Relaxed structures from a DFT study of an N vacancy near the interface of SiO2 on Si3N4

They can include metastable forms and reference structures, such as a clean host or a free molecule. Learned potentials proposed many of the starting structures, and made any amorphous part.

A periodic cell (H11N80O75Si97, charge -2, net moment 1 μB), relaxed in r2SCAN:
263
Lattice="11.3 0 0 0 11.3 0 0.0291 0.0511 25.4063" pbc="T T T"
O 6.333 10.109 0.12
Si 6.906 8.59 0.234
N 1.814 6.443 0.336
Si 3.249 9.695 0.305
O 10.546 10.566 0.313
O 9.026 5.904 0.373
N 10.747 7.843 0.426
Si 9.673 2.231 0.691
O 5.035 5.891 0.773
N 4.224 8.327 0.791
O 11.132 2.925 0.901
N 1.713 9.23 0.881
Si 1.2 1.993 1.041
Si 6.169 4.775 1.094
N 3.819 11.109 1.073
N 8.354 3.083 1.302
Si 3.517 3.821 1.332
Si 5.554 10.881 1.276
Si 10.041 6.603 1.435
N 6.321 1.01 1.598
O 2.6 2.521 1.648
N 5.13 3.485 1.708
N 9.309 0.844 1.819
N 6.675 7.923 1.808
Si 10.672 11.105 1.884
N 11.232 5.484 2.004
Si 1.555 6.108 1.968
Si 7.821 1.574 2.082
N 0.727 0.861 2.194
N 2.76 4.964 2.332
N 7.151 5.264 2.438
Si 5.073 8.364 2.357
Si 1.349 9.139 2.592
Si 5.556 2.123 2.714
Si 8.079 3.874 2.822
N 11.03 9.743 2.845
N 5.248 10.002 2.777
N 9.195 7.103 2.919
Si 3.798 10.965 2.875
Si 7.441 6.912 2.975
H 10.302 9.056 3.01
N 1.528 7.49 3.093
N 7.11 2.521 3.406
H 3.696 6.784 3.42
Si 11.022 4.607 3.48
N 2.423 10.144 3.505
N 4.364 1.19 3.589
N 4.447 7.418 3.645
N 0.937 3.425 3.723
Si 0.771 1.699 3.814
N 9.526 3.845 3.757
Si 2.459 4.24 3.861
H 9.811 1.935 4.122
N 10.536 1.304 4.431
Si 9.711 6.729 4.585
N 6.858 7.392 4.578
N 11.206 5.971 4.652
N 3.577 3.462 4.838
N 2.501 5.592 4.831
Si 1.422 6.839 4.767
N 2.01 1.116 4.862
Si 3.586 1.818 5.044
N 8.474 5.567 5.134
Si 5.262 7.155 5.142
Si 1.912 10.698 5.092
H 7.484 2.429 5.226
Si 9.063 4.029 5.49
Si 10.312 0.315 5.749
N 0.354 10.409 5.672
Si 7.823 6.877 5.942
N 9.314 7.789 5.89
N 8.157 2.668 5.962
N 4.949 5.633 5.986
N 8.95 10.642 5.999
Si 3.438 4.785 6.079
N 1.836 7.694 6.221
N 3.079 10.118 6.224
H 5.561 10.646 6.355
H 10.861 5.014 6.471
N 5.033 8.252 6.505
N 4.217 1.505 6.621
Si 7.326 10.849 6.634
N 10.178 4.306 6.711
Si 3.341 8.49 6.794
Si 9.242 9.174 6.889
Si 4.237 11.128 6.979
N 10.675 0.795 7.339
N 2.221 5.151 7.397
Si 5.853 5.244 7.413
N 7.026 6.584 7.405
Si 0.34 10.629 7.382
N 7.55 9.265 7.465
Si 7.541 2.438 7.564
N 6.192 3.548 7.63
N 6.921 0.805 7.836
Si 1.812 6.764 7.753
Si 6.289 8.146 7.797
Si 4.634 2.709 7.949
N 10.664 9.342 7.996
N 1.616 0.187 8.147
N 0.568 3.102 8.313
Si 10.253 3.753 8.297
N 3.169 7.66 8.32
Si 0.475 1.439 8.477
N 8.96 2.651 8.559
Si 1.93 4.038 8.653
N 4.265 10.802 8.656
N 4.958 5.533 8.837
N 3.245 3.079 8.901
N 0.549 6.97 8.938
Si 5.742 0.391 9.13
Si 0.213 8.626 9.306
Si 4.32 6.994 9.425
N 5.625 8.158 9.435
Si 2.634 10.95 9.424
N 5.165 1.894 9.56
N 10.191 4.867 9.606
H 5.306 4.957 9.596
Si 9.366 1.442 9.733
N 1.685 9.533 9.856
N 11.06 1.213 10.043
H 9.414 4.709 10.232
N 1.673 4.839 10.173
Si 0.221 5.755 10.2
N 6.513 10.673 10.245
Si 3.648 2.236 10.36
N 2.593 0.895 10.614
Si 8.097 11.236 10.641
Si 5.86 9.188 10.798
N 10.87 8.722 10.892
N 3.855 6.49 11.015
H 8.774 7.072 11.037
N 8.315 1.708 11.067
Si 2.911 5.001 11.33
Si 0.71 1.069 11.517
Si 1.14 9.281 11.463
N 3.678 3.466 11.68
N 11.139 6.277 11.835
Si 9.952 7.571 11.759
O 6.998 8.771 11.924
N 4.441 9.197 11.88
Si 3.735 7.656 12.274
N 0.904 10.727 12.291
N 8.636 10.818 12.265
N 2.014 8.044 12.399
Si 8.934 1.236 12.571
N 10.573 1.643 12.706
O 2.222 5.433 12.762
O 5.597 4.722 12.939
Si 1.137 6.633 12.911
Si 7.37 9.984 12.983
N 6.007 11.086 13.049
Si 4.469 3.549 13.239
N 9.593 8.201 13.314
Si 4.538 10.254 13.297
H 10.097 9.073 13.456
O 3.209 11.138 13.577
O 5.283 2.238 13.667
N 4.636 7.052 13.727
O 7.907 1.663 13.789
Si 1.627 10.799 13.809
Si 5.992 5.968 13.888
O 7.441 6.763 13.878
Si 6.389 1.149 14.01
Si 0.035 1.94 14.142
O 1.128 3.134 14.211
O 0.795 6.887 14.497
Si 8.383 7.973 14.494
O 3.545 3.808 14.614
N 7.518 9.458 14.64
O 0.846 0.613 14.662
O 1.441 9.465 14.702
N 4.791 9.535 14.891
Si 4.47 7.908 15.213
O 10.259 2.298 15.296
O 6.191 5.179 15.312
Si 2.201 3.321 15.405
Si 1.482 8.037 15.427
O 6.271 0.514 15.523
Si 6.223 10.17 15.625
O 2.999 7.622 15.801
O 9.08 7.769 15.948
O 2.412 1.901 16.241
O 5.567 7.398 16.336
O 1.488 4.365 16.494
Si 6.294 5.984 16.699
O 10.438 5.76 16.837
Si 10.247 2.017 16.861
O 0.795 8.222 16.882
O 8.758 1.524 17.192
Si 9.263 6.798 17.219
Si 1.688 0.899 17.343
O 0.08 0.965 17.31
O 6.142 9.921 17.251
Si 0.176 4.669 17.433
O 7.776 6.132 17.355
O 1.969 10.57 17.46
O 10.576 3.357 17.688
O 5.45 5.115 17.733
Si 1.217 9.249 18.074
O 4.695 2.762 18.342
Si 7.967 1.767 18.56
O 7.276 3.235 18.591
O 9.652 7.521 18.64
Si 5.835 10.739 18.616
O 6.831 0.677 18.728
O 2.27 1.551 18.721
Si 5.797 3.894 18.711
O 11.102 9.71 18.73
O 4.38 0.131 18.769
O 0.579 5.177 18.909
Si 3.834 1.622 19.108
O 2.091 8.398 19.186
Si 9.985 8.849 19.526
O 9.038 1.489 19.733
O 8.575 9.597 19.769
O 6.042 9.817 19.947
O 5.731 4.599 20.16
O 3.848 6.563 20.193
Si 0.745 4.985 20.5
Si 2.516 7.472 20.469
O 3.941 2.114 20.645
O 1.847 3.811 20.688
Si 7.385 9.829 20.86
O 1.339 6.441 20.959
O 10.612 8.731 21.036
Si 4.846 5.604 21.065
Si 8.974 0.976 21.262
O 10.67 4.539 21.298
Si 3.139 3.24 21.48
O 7.672 11.307 21.521
O 10.25 0.047 21.613
O 2.908 8.454 21.71
O 3.99 4.541 21.95
O 5.82 6.512 21.956
O 7.309 8.678 22
O 8.974 2.394 22.055
Si 10.854 9.937 22.128
O 1.135 10.242 22.352
Si 10.068 3.533 22.469
O 2.676 2.44 22.779
Si 6.843 7.369 22.866
O 11.312 2.649 22.977
Si 2.206 9.189 22.96
O 8.122 6.446 23.264
O 10.157 9.434 23.489
Si 1.433 2.908 23.669
O 9.38 4.313 23.713
O 1.474 4.589 23.733
O 1.296 8.126 23.785
O 3.699 6.515 23.989
O 3.24 9.809 24.053
N 6.143 7.752 24.376
Si 8.368 5.346 24.451
Si 2.56 5.477 24.577
H 9.556 1.802 24.725
O 1.544 1.84 24.882
O 6.959 4.737 25.019
Si 4.734 7.131 25.118
Si 9.996 9.245 25.087
O 3.378 4.214 25.18
O 8.472 8.864 25.32
Si 1.101 7.964 25.383

A periodic cell (H11N80O75Si97, charge -1), relaxed in r2SCAN:
263
Lattice="11.3 0 0 0 11.3 0 0.0291 0.0511 25.4063" pbc="T T T"
O 6.329 10.14 0.137
N 1.812 6.465 0.35
Si 6.891 8.618 0.253
Si 3.236 9.728 0.309
O 10.53 10.585 0.313
O 9.015 5.912 0.378
N 10.737 7.86 0.437
Si 9.659 2.259 0.686
O 5.014 5.926 0.804
N 4.211 8.367 0.824
O 11.118 2.945 0.924
N 1.697 9.264 0.874
Si 1.185 2.009 1.046
Si 6.148 4.806 1.103
N 3.805 11.147 1.08
N 8.339 3.11 1.3
Si 3.504 3.829 1.327
Si 5.539 10.918 1.278
Si 10.029 6.615 1.431
N 6.296 1.049 1.605
O 2.589 2.531 1.657
N 5.114 3.516 1.731
N 9.288 0.867 1.808
N 6.654 7.961 1.84
Si 10.649 11.127 1.879
N 11.226 5.502 2.013
Si 1.548 6.127 1.974
Si 7.805 1.602 2.073
N 0.715 0.873 2.198
N 2.74 4.957 2.339
N 7.136 5.282 2.448
Si 5.058 8.42 2.39
Si 1.333 9.189 2.578
Si 5.548 2.158 2.729
Si 8.07 3.894 2.821
N 11.009 9.768 2.842
N 5.242 10.064 2.796
N 9.177 7.101 2.924
Si 3.789 11.025 2.885
Si 7.421 6.926 2.976
H 10.295 9.06 2.973
N 1.503 7.539 3.08
N 7.105 2.545 3.411
Si 11.008 4.612 3.475
H 3.643 6.912 3.502
N 2.423 10.177 3.501
N 4.339 1.268 3.634
N 0.912 3.42 3.742
N 4.438 7.497 3.709
Si 0.752 1.686 3.822
N 9.52 3.842 3.76
Si 2.418 4.24 3.861
H 9.771 1.875 4.084
N 10.502 1.256 4.399
Si 9.687 6.714 4.574
N 6.857 7.361 4.602
N 2.454 5.668 4.738
N 11.194 5.991 4.657
Si 1.375 6.917 4.738
N 1.999 1.13 4.896
N 3.467 3.519 5.002
Si 3.563 1.854 5.128
Si 1.949 10.701 5.099
H 7.41 2.473 5.234
N 8.484 5.54 5.165
Si 5.274 7.213 5.191
Si 9.069 3.998 5.498
N 0.374 10.367 5.63
Si 10.32 0.269 5.723
N 9.288 7.78 5.873
N 8.07 2.707 5.982
Si 3.333 4.98 5.981
N 4.889 5.669 6.049
Si 7.816 6.836 5.958
N 1.882 7.699 6.219
N 3.138 10.134 6.226
N 8.942 10.679 6.206
H 10.929 4.921 6.417
H 5.61 10.676 6.442
N 5.106 8.283 6.578
N 4.215 1.526 6.697
N 10.245 4.222 6.679
Si 3.393 8.519 6.814
Si 9.281 9.111 6.895
Si 4.342 11.123 7.003
N 10.792 0.846 7.235
Si 0.398 10.615 7.335
N 2.268 5.145 7.37
N 7.029 6.575 7.432
Si 5.817 5.277 7.47
Si 7.487 2.496 7.591
N 6.083 3.548 7.679
Si 1.839 6.782 7.748
N 7.741 9.236 7.779
Si 8.115 11.022 7.783
Si 6.379 8.181 7.896
N 6.804 0.882 7.971
N 10.744 9.328 7.96
N 1.69 0.171 8.081
Si 4.713 2.526 8.125
Si 10.258 3.731 8.296
N 3.189 7.664 8.329
Si 0.56 1.428 8.4
N 0.598 3.096 8.385
N 8.937 2.677 8.527
Si 1.966 4.043 8.648
N 4.255 10.84 8.728
N 3.29 3.087 8.884
N 4.91 5.527 8.875
N 0.571 6.952 8.917
Si 5.743 0.353 9.332
Si 9.326 1.111 9.288
Si 0.228 8.609 9.295
Si 2.613 10.948 9.413
Si 4.318 7.005 9.461
N 5.637 8.123 9.489
H 5.258 4.947 9.63
N 10.205 4.872 9.584
N 11.009 0.95 9.827
N 5.097 1.843 9.755
N 1.702 9.529 9.855
H 9.439 4.697 10.22
N 1.711 4.855 10.157
Si 0.234 5.747 10.195
N 6.54 10.583 10.321
Si 3.549 2.28 10.42
N 2.351 0.999 10.619
Si 8.363 10.601 10.643
N 8.461 1.156 10.731
N 10.923 8.642 10.891
Si 5.864 9.14 10.863
H 8.784 7.028 11.018
N 3.863 6.495 11.054
Si 0.558 0.797 11.296
Si 2.912 5.029 11.355
Si 1.176 9.19 11.454
N 3.635 3.475 11.711
N 11.149 6.234 11.843
Si 9.948 7.528 11.761
N 4.432 9.188 11.914
O 6.989 8.721 12.012
N 0.91 10.656 12.245
Si 8.988 1.106 12.322
Si 3.752 7.649 12.329
N 2.025 8.008 12.419
N 10.715 1.611 12.467
N 8.736 10.709 12.467
O 2.213 5.414 12.786
Si 1.127 6.61 12.939
O 5.563 4.739 12.968
N 6.033 11.08 13.025
Si 7.377 9.958 13.051
Si 4.469 3.541 13.257
N 9.601 8.142 13.323
Si 4.561 10.272 13.311
O 7.929 1.795 13.405
H 9.995 9.08 13.39
O 3.207 11.149 13.508
O 5.306 2.234 13.633
N 4.646 7.081 13.776
Si 1.643 10.759 13.767
Si 6.488 1.187 13.879
Si 5.977 5.967 13.94
O 7.45 6.709 13.936
Si 11.307 1.884 14.031
O 1.062 3.103 14.178
O 0.819 6.876 14.525
Si 8.39 7.94 14.518
O 0.84 0.591 14.554
O 3.51 3.761 14.594
N 7.497 9.4 14.684
O 1.473 9.454 14.684
N 4.799 9.605 14.919
O 10.134 2.101 15.117
Si 4.494 7.968 15.256
O 6.473 0.567 15.413
Si 2.157 3.291 15.372
O 6.12 5.183 15.368
Si 1.498 8.04 15.446
Si 6.271 10.233 15.621
O 3.02 7.665 15.836
O 9.108 7.792 15.966
O 2.375 1.869 16.187
O 1.476 4.357 16.443
O 5.593 7.449 16.366
Si 10.178 1.964 16.719
Si 6.291 6.018 16.736
O 10.47 5.811 16.824
O 0.786 8.249 16.881
O 0.048 0.975 17.221
O 8.71 1.505 17.162
Si 9.278 6.817 17.23
O 6.148 10.034 17.243
Si 1.655 0.911 17.327
O 7.795 6.138 17.343
O 10.492 3.363 17.433
Si 0.15 4.65 17.366
O 1.944 10.592 17.468
O 5.454 5.188 17.805
Si 1.202 9.266 18.083
O 4.682 2.813 18.347
Si 7.963 1.802 18.551
O 7.28 3.277 18.574
Si 5.817 10.804 18.627
O 2.24 1.607 18.681
Si 5.798 3.928 18.736
O 9.658 7.521 18.662
O 11.086 9.724 18.739
O 4.351 0.18 18.755
O 6.802 0.747 18.775
O 0.521 5.036 18.88
Si 3.804 1.67 19.093
O 2.09 8.416 19.179
Si 9.973 8.858 19.54
O 9.049 1.517 19.712
O 8.555 9.593 19.772
O 6.021 9.856 19.938
O 5.73 4.594 20.206
O 3.833 6.563 20.201
Si 0.708 4.964 20.476
Si 2.495 7.471 20.454
O 3.904 2.133 20.639
O 1.818 3.813 20.715
O 1.294 6.439 20.876
Si 7.363 9.85 20.855
O 10.602 8.747 21.048
Si 4.83 5.613 21.084
Si 8.968 0.994 21.242
O 10.636 4.55 21.295
Si 3.118 3.253 21.493
O 7.667 11.328 21.504
O 10.242 0.066 21.606
O 2.868 8.441 21.712
O 8.957 2.405 22.047
O 3.963 4.558 21.968
O 5.791 6.533 21.981
O 7.269 8.708 22.006
Si 10.839 9.957 22.134
O 1.12 10.258 22.371
Si 10.04 3.549 22.467
O 2.66 2.453 22.795
Si 6.815 7.399 22.878
O 11.289 2.678 22.989
Si 2.19 9.194 22.963
O 8.099 6.481 23.278
O 10.133 9.453 23.494
Si 1.412 2.929 23.673
O 9.342 4.328 23.709
O 1.461 4.611 23.75
O 1.278 8.133 23.792
O 3.69 6.546 24.01
O 3.232 9.811 24.057
N 6.126 7.781 24.4
Si 8.344 5.368 24.451
Si 2.554 5.498 24.582
H 9.554 1.832 24.719
O 1.521 1.862 24.889
O 6.933 4.769 25.031
Si 4.717 7.165 25.145
Si 9.98 9.262 25.09
O 3.378 4.235 25.182
Si 1.091 7.984 25.389
O 8.462 8.876 25.355

A periodic cell (H11N80O75Si97, net moment 1 μB), relaxed in r2SCAN:
263
Lattice="11.3 0 0 0 11.3 0 0.0291 0.0511 25.4063" pbc="T T T"
O 6.316 10.149 0.14
Si 6.882 8.628 0.249
N 1.805 6.476 0.346
Si 3.225 9.737 0.308
O 10.519 10.594 0.323
O 9.006 5.915 0.379
N 10.729 7.872 0.437
Si 9.649 2.263 0.691
O 5.003 5.936 0.804
N 4.199 8.375 0.822
O 11.104 2.955 0.939
N 1.686 9.274 0.877
Si 1.172 2.02 1.055
Si 6.136 4.814 1.097
N 3.791 11.155 1.087
N 8.323 3.11 1.295
Si 3.494 3.837 1.326
Si 5.525 10.924 1.281
Si 10.022 6.623 1.422
N 6.282 1.052 1.614
O 2.575 2.543 1.67
N 5.102 3.524 1.732
N 9.28 0.877 1.831
N 6.644 7.972 1.839
Si 10.638 11.133 1.885
N 11.22 5.513 2.01
Si 1.543 6.137 1.968
Si 7.792 1.606 2.076
N 0.698 0.887 2.217
N 2.734 4.969 2.341
N 7.125 5.29 2.445
Si 5.046 8.427 2.383
Si 1.32 9.197 2.577
Si 5.535 2.167 2.728
Si 8.057 3.901 2.81
N 5.225 10.068 2.801
N 9.168 7.109 2.921
N 10.997 9.777 2.859
Si 3.775 11.029 2.885
Si 7.412 6.933 2.964
H 10.285 9.061 2.954
N 1.495 7.548 3.08
N 7.093 2.555 3.414
Si 11 4.62 3.463
H 3.644 6.902 3.492
N 2.403 10.188 3.51
N 4.325 1.274 3.638
N 0.904 3.432 3.749
N 9.512 3.85 3.746
N 4.426 7.502 3.707
Si 0.739 1.7 3.83
Si 2.41 4.249 3.858
H 9.749 1.858 4.082
N 10.495 1.286 4.447
Si 9.679 6.72 4.563
N 6.851 7.364 4.6
N 2.445 5.676 4.742
N 11.185 5.999 4.656
Si 1.365 6.923 4.731
N 1.983 1.143 4.914
N 3.458 3.526 5.004
Si 3.552 1.862 5.121
Si 1.93 10.714 5.102
H 7.409 2.483 5.206
N 8.483 5.543 5.166
Si 5.266 7.216 5.178
Si 9.069 3.998 5.476
N 0.355 10.397 5.665
Si 10.306 0.29 5.756
Si 7.808 6.833 5.949
N 9.277 7.786 5.87
N 8.065 2.708 5.964
Si 3.326 4.986 5.977
N 4.882 5.676 6.048
N 1.868 7.706 6.221
N 3.121 10.137 6.228
N 8.929 10.684 6.24
H 10.932 4.915 6.387
H 5.601 10.68 6.44
N 5.099 8.287 6.576
N 4.209 1.529 6.698
N 10.25 4.216 6.659
Si 3.382 8.52 6.807
Si 9.281 9.1 6.903
Si 4.325 11.124 6.987
N 10.737 0.831 7.316
N 2.267 5.151 7.375
N 7.025 6.575 7.429
Si 0.382 10.611 7.364
Si 5.81 5.281 7.46
Si 7.481 2.506 7.563
N 6.078 3.55 7.672
Si 1.834 6.786 7.745
N 7.742 9.223 7.813
Si 8.076 10.99 7.773
Si 6.364 8.169 7.884
N 6.816 0.884 7.964
N 10.728 9.321 7.981
N 1.684 0.173 8.085
Si 4.702 2.537 8.113
Si 10.265 3.738 8.273
N 3.181 7.672 8.329
Si 0.574 1.435 8.419
N 0.602 3.098 8.374
N 8.939 2.672 8.498
Si 1.968 4.049 8.647
N 4.252 10.838 8.721
N 3.288 3.088 8.887
N 4.909 5.529 8.871
N 0.573 6.951 8.928
Si 5.718 0.364 9.29
Si 9.372 1.153 9.272
Si 0.228 8.6 9.303
Si 2.611 10.948 9.415
Si 4.308 7.004 9.454
N 5.631 8.125 9.48
N 10.211 4.857 9.579
H 5.267 4.959 9.629
N 5.102 1.845 9.75
N 11.026 0.968 9.857
N 1.692 9.535 9.858
H 9.402 4.746 10.173
N 1.709 4.846 10.163
Si 0.235 5.738 10.198
N 6.544 10.584 10.273
Si 3.556 2.287 10.423
N 2.362 1 10.623
N 8.49 1.242 10.733
Si 8.231 10.809 10.675
N 10.894 8.669 10.893
Si 5.871 9.123 10.852
N 3.863 6.495 11.049
H 8.784 7.034 11.04
Si 0.591 0.804 11.315
Si 2.916 5.028 11.357
Si 1.168 9.198 11.459
N 3.644 3.476 11.711
N 11.158 6.243 11.84
Si 9.957 7.526 11.776
N 4.458 9.185 11.906
O 7.037 8.733 11.961
Si 9.043 1.138 12.339
Si 3.757 7.648 12.324
N 0.922 10.662 12.257
N 2.028 8.013 12.405
N 8.729 10.716 12.371
N 10.745 1.619 12.487
O 2.222 5.417 12.787
Si 1.139 6.614 12.941
O 5.572 4.744 12.959
Si 7.404 9.938 13.045
N 6.066 11.072 13.003
Si 4.485 3.542 13.258
N 9.606 8.138 13.336
Si 4.588 10.268 13.306
O 7.967 1.761 13.425
H 10.135 8.989 13.505
O 3.234 11.147 13.492
O 5.34 2.234 13.598
N 4.649 7.084 13.767
Si 1.673 10.762 13.775
Si 6.504 1.178 13.876
Si 5.983 5.97 13.937
O 7.448 6.731 13.921
Si 0.039 1.895 14.059
O 1.088 3.115 14.19
O 0.829 6.891 14.521
Si 8.399 7.936 14.535
O 0.874 0.598 14.557
O 3.536 3.749 14.598
N 7.528 9.418 14.676
O 1.495 9.453 14.679
N 4.826 9.6 14.906
O 10.153 2.098 15.124
Si 4.508 7.965 15.254
O 6.475 0.565 15.404
Si 2.181 3.298 15.393
O 6.14 5.182 15.358
Si 1.514 8.044 15.457
Si 6.284 10.234 15.628
O 3.037 7.667 15.837
O 9.111 7.795 15.978
O 2.384 1.874 16.202
O 5.62 7.447 16.347
O 1.502 4.374 16.449
Si 10.189 1.972 16.733
Si 6.306 6.011 16.735
O 10.489 5.819 16.822
O 0.796 8.255 16.881
O 0.055 0.974 17.223
O 8.714 1.527 17.158
Si 9.291 6.813 17.244
O 6.152 10.033 17.241
Si 1.661 0.913 17.345
O 7.809 6.129 17.338
O 10.519 3.372 17.431
Si 0.171 4.662 17.375
O 1.949 10.594 17.472
O 5.455 5.187 17.793
Si 1.204 9.271 18.093
O 4.676 2.819 18.352
Si 7.963 1.813 18.55
O 7.275 3.284 18.572
Si 5.818 10.809 18.63
O 2.24 1.608 18.697
Si 5.793 3.933 18.739
O 9.665 7.519 18.67
O 11.084 9.725 18.737
O 4.353 0.186 18.752
O 6.806 0.75 18.757
O 0.533 5.049 18.888
Si 3.806 1.674 19.105
O 2.089 8.417 19.183
Si 9.974 8.861 19.548
O 9.049 1.524 19.708
O 8.553 9.592 19.77
O 6.022 9.859 19.936
O 5.726 4.606 20.202
O 3.83 6.567 20.206
Si 0.712 4.97 20.488
Si 2.495 7.476 20.464
O 3.908 2.135 20.65
O 1.822 3.817 20.721
O 1.293 6.446 20.889
Si 7.363 9.854 20.856
Si 4.828 5.618 21.09
O 10.604 8.757 21.053
Si 8.965 1.003 21.24
O 10.637 4.554 21.298
Si 3.12 3.255 21.504
O 7.665 11.335 21.497
O 10.24 0.076 21.602
O 2.868 8.452 21.715
O 8.951 2.414 22.043
O 3.967 4.559 21.976
O 5.788 6.539 21.984
O 7.267 8.716 22.009
Si 10.838 9.971 22.136
O 1.118 10.273 22.372
Si 10.035 3.554 22.468
O 2.656 2.456 22.805
Si 6.812 7.407 22.878
O 11.28 2.679 22.995
Si 2.186 9.208 22.962
O 8.096 6.491 23.282
O 10.128 9.471 23.497
Si 1.404 2.933 23.676
O 9.335 4.331 23.712
O 1.451 4.615 23.752
O 1.272 8.148 23.791
O 3.682 6.552 24.007
O 3.225 9.823 24.06
Si 8.336 5.373 24.447
N 6.118 7.79 24.399
Si 2.545 5.505 24.577
H 9.552 1.823 24.729
O 1.509 1.871 24.901
O 6.924 4.777 25.03
Si 4.708 7.174 25.14
Si 9.97 9.274 25.089
O 3.367 4.243 25.183
Si 1.082 7.994 25.385
O 8.454 8.888 25.36
